Relaxed surfaces of Rh3SnInSe2 (R-3m)

Miller indices refer to the conventional cell with roughly a = 5.7 Å, c = 14.1 Å. A slab's termination, or an adsorbate's site, needn't be the most stable one. Unless it was free, the lattice is the bulk crystal's, which may come from another functional.

A (0001) slab with H added as an adsorbate (1 H, 4 In, 12 Rh, 8 Se and 4 Sn atoms, net moment 1 μB), relaxed in r2SCAN+rVV10 with the first 17 atoms held:
29
Lattice="5.6283 0 0 0 9.7486 0 0 0 23.776" pbc="T T F"
In 0 0.061 6.185
Se 0 3.385 6.484
Se 2.814 7.986 6.451
Rh 0 1.671 8.32
Rh 2.814 6.513 8.349
Rh 1.439 8.909 8.294
Rh 4.189 8.909 8.294
Sn 2.814 1.685 8.355
Rh 1.383 4.049 8.357
Rh 4.245 4.049 8.357
Sn 0 6.453 8.364
Se 0 9.746 10.029
Se 2.814 4.865 10.092
In 0 3.33 10.636
In 2.814 8.043 10.64
Se 2.814 1.628 11.247
Se 0 6.508 11.184
Sn 2.814 4.894 12.907
Sn 0 9.734 12.899
Rh 1.381 2.456 12.981
Rh 4.25 2.454 12.98
Rh 0 4.868 12.976
Rh 1.421 7.328 12.972
Rh 4.205 7.326 12.972
Rh 2.814 9.713 12.973
H -0.001 6.513 13.87
Se 0 3.328 14.834
Se 2.814 8.058 14.809
In 2.815 1.598 15.175

A (0001) slab with H added as an adsorbate (1 H, 4 In, 12 Rh, 8 Se and 4 Sn atoms), relaxed in r2SCAN+rVV10 with the first 17 atoms held:
29
Lattice="5.6283 0 0 0 9.7486 0 0 0 23.776" pbc="T T F"
In 0 0.061 6.185
Se 0 3.385 6.484
Se 2.814 7.986 6.451
Rh 0 1.671 8.32
Rh 2.814 6.513 8.349
Rh 1.439 8.909 8.294
Rh 4.189 8.909 8.294
Sn 2.814 1.685 8.355
Rh 1.383 4.049 8.357
Rh 4.245 4.049 8.357
Sn 0 6.453 8.364
Se 0 9.746 10.029
Se 2.814 4.865 10.092
In 0 3.33 10.636
In 2.814 8.043 10.64
Se 2.814 1.628 11.247
Se 0 6.508 11.184
Sn 2.813 4.917 12.937
Rh 5.628 4.851 12.897
Rh 1.433 7.343 12.9
Rh 4.194 7.342 12.898
Sn 5.628 9.73 12.933
Rh 1.39 2.457 13.002
Rh 4.241 2.454 13.001
Rh 2.814 9.731 13.018
Se 0 3.349 14.813
Se 2.814 8.039 14.775
In 2.814 1.617 15.118
H 2.815 1.628 16.827

A (0001) slab with H added as an adsorbate (1 H, 4 In, 12 Rh, 8 Se and 4 Sn atoms, net moment 0.9 μB), relaxed in r2SCAN+rVV10 with the first 17 atoms held:
29
Lattice="5.6283 0 0 0 9.7486 0 0 0 23.776" pbc="T T F"
In 0 0.061 6.185
Se 0 3.385 6.484
Se 2.814 7.986 6.451
Rh 0 1.671 8.32
Rh 2.814 6.513 8.349
Rh 1.439 8.909 8.294
Rh 4.189 8.909 8.294
Sn 2.814 1.685 8.355
Rh 1.383 4.049 8.357
Rh 4.245 4.049 8.357
Sn 0 6.453 8.364
Se 0 9.746 10.029
Se 2.814 4.865 10.092
In 0 3.33 10.636
In 2.814 8.043 10.64
Se 2.814 1.628 11.247
Se 0 6.508 11.184
Rh 0.128 4.838 12.914
Sn 2.821 5.034 12.88
Rh 4.191 7.281 12.917
Rh 1.407 7.418 12.895
Sn 5.615 9.673 12.945
Rh 1.245 2.28 13.021
Rh 2.936 9.715 12.978
Rh 4.105 2.6 13.065
H 2.655 2.946 13.869
Se 5.619 3.373 14.823
Se 2.809 7.976 14.795
In 2.796 1.226 15.405

A (0001) slab with H added as an adsorbate (1 H, 4 In, 12 Rh, 8 Se and 4 Sn atoms), relaxed in r2SCAN+rVV10 with the first 17 atoms held:
29
Lattice="5.6283 0 0 0 9.7486 0 0 0 23.776" pbc="T T F"
In 0 0.061 6.185
Se 0 3.385 6.484
Se 2.814 7.986 6.451
Rh 0 1.671 8.32
Rh 2.814 6.513 8.349
Rh 1.439 8.909 8.294
Rh 4.189 8.909 8.294
Sn 2.814 1.685 8.355
Rh 1.383 4.049 8.357
Rh 4.245 4.049 8.357
Sn 0 6.453 8.364
Se 0 9.746 10.029
Se 2.814 4.865 10.092
In 0 3.33 10.636
In 2.814 8.043 10.64
Se 2.814 1.628 11.247
Se 0 6.508 11.184
Rh 5.528 4.838 12.899
Sn 2.833 4.976 12.927
Rh 1.43 7.267 12.928
Rh 4.176 7.383 12.892
Sn 5.563 9.615 12.91
Rh 4.428 2.295 12.955
Rh 2.679 -0.001 13.065
Rh 1.576 2.641 13.069
H 1.681 1.096 13.905
Se 0.062 3.396 14.813
Se 2.795 7.993 14.8
In 3.233 1.691 15.469

A (0001) slab (4 In, 12 Rh, 8 Se and 4 Sn atoms), relaxed in r2SCAN+rVV10 with the first 17 atoms held:
28
Lattice="5.6283 0 0 0 9.7486 0 0 0 23.776" pbc="T T F"
In 0 0.061 6.185
Se 0 3.385 6.484
Se 2.814 7.986 6.451
Rh 0 1.671 8.32
Rh 2.814 6.513 8.349
Rh 1.439 8.909 8.294
Rh 4.189 8.909 8.294
Sn 2.814 1.685 8.355
Rh 1.383 4.049 8.357
Rh 4.245 4.049 8.357
Sn 0 6.453 8.364
Se 0 9.746 10.029
Se 2.814 4.865 10.092
In 0 3.33 10.636
In 2.814 8.043 10.64
Se 2.814 1.628 11.247
Se 0 6.508 11.184
Sn 2.814 4.924 12.911
Rh 5.628 4.864 12.932
Rh 1.432 7.324 12.92
Rh 4.196 7.324 12.92
Sn 0 9.689 12.925
Rh 1.377 2.475 12.977
Rh 4.253 2.472 12.976
Rh 2.814 9.709 12.971
Se 0 3.386 14.829
Se 2.814 7.984 14.797
In 2.815 1.582 15.098

A (0001) slab (4 In, 12 Rh, 8 Se and 4 Sn atoms), relaxed in HSE06+D4 with the first 17 atoms held:
28
Lattice="5.6283 0 0 0 9.7486 0 0 0 23.776" pbc="T T F"
In 0 0.061 6.185
Se 0 3.385 6.484
Se 2.814 7.986 6.451
Rh 0 1.671 8.32
Rh 2.814 6.513 8.349
Rh 1.439 8.909 8.294
Rh 4.189 8.909 8.294
Sn 2.814 1.685 8.355
Rh 1.383 4.049 8.357
Rh 4.245 4.049 8.357
Sn 0 6.453 8.364
Se 0 9.746 10.029
Se 2.814 4.865 10.092
In 0 3.33 10.636
In 2.814 8.043 10.64
Se 2.814 1.628 11.247
Se 0 6.508 11.184
Rh 1.375 2.476 12.937
Rh 4.254 2.476 12.937
Rh 0 4.863 12.901
Sn 2.814 4.935 12.871
Rh 1.432 7.323 12.888
Rh 4.196 7.323 12.888
Sn 0 9.676 12.867
Rh 2.814 9.706 12.928
Se 2.814 7.997 14.743
Se 0 3.374 14.774
In 2.814 1.579 15.022

A (0001) slab with H added as an adsorbate (1 H, 4 In, 12 Rh, 8 Se and 4 Sn atoms, net moment 1 μB), relaxed in HSE06+D4 with the first 17 atoms held:
29
Lattice="5.6283 0 0 0 9.7486 0 0 0 23.776" pbc="T T F"
In 0 0.061 6.185
Se 0 3.385 6.484
Se 2.814 7.986 6.451
Rh 0 1.671 8.32
Rh 2.814 6.513 8.349
Rh 1.439 8.909 8.294
Rh 4.189 8.909 8.294
Sn 2.814 1.685 8.355
Rh 1.383 4.049 8.357
Rh 4.245 4.049 8.357
Sn 0 6.453 8.364
Se 0 9.746 10.029
Se 2.814 4.865 10.092
In 0 3.33 10.636
In 2.814 8.043 10.64
Se 2.814 1.628 11.247
Se 0 6.508 11.184
Rh 1.379 2.456 12.943
Rh 4.25 2.455 12.943
Sn 2.814 4.899 12.878
Rh 5.628 4.87 12.945
Rh 1.421 7.33 12.939
Rh 4.207 7.33 12.938
Sn 0 9.735 12.854
Rh 2.813 9.715 12.936
H 0 6.514 13.824
Se 0 3.318 14.776
Se 2.814 8.067 14.753
In 2.814 1.603 15.14
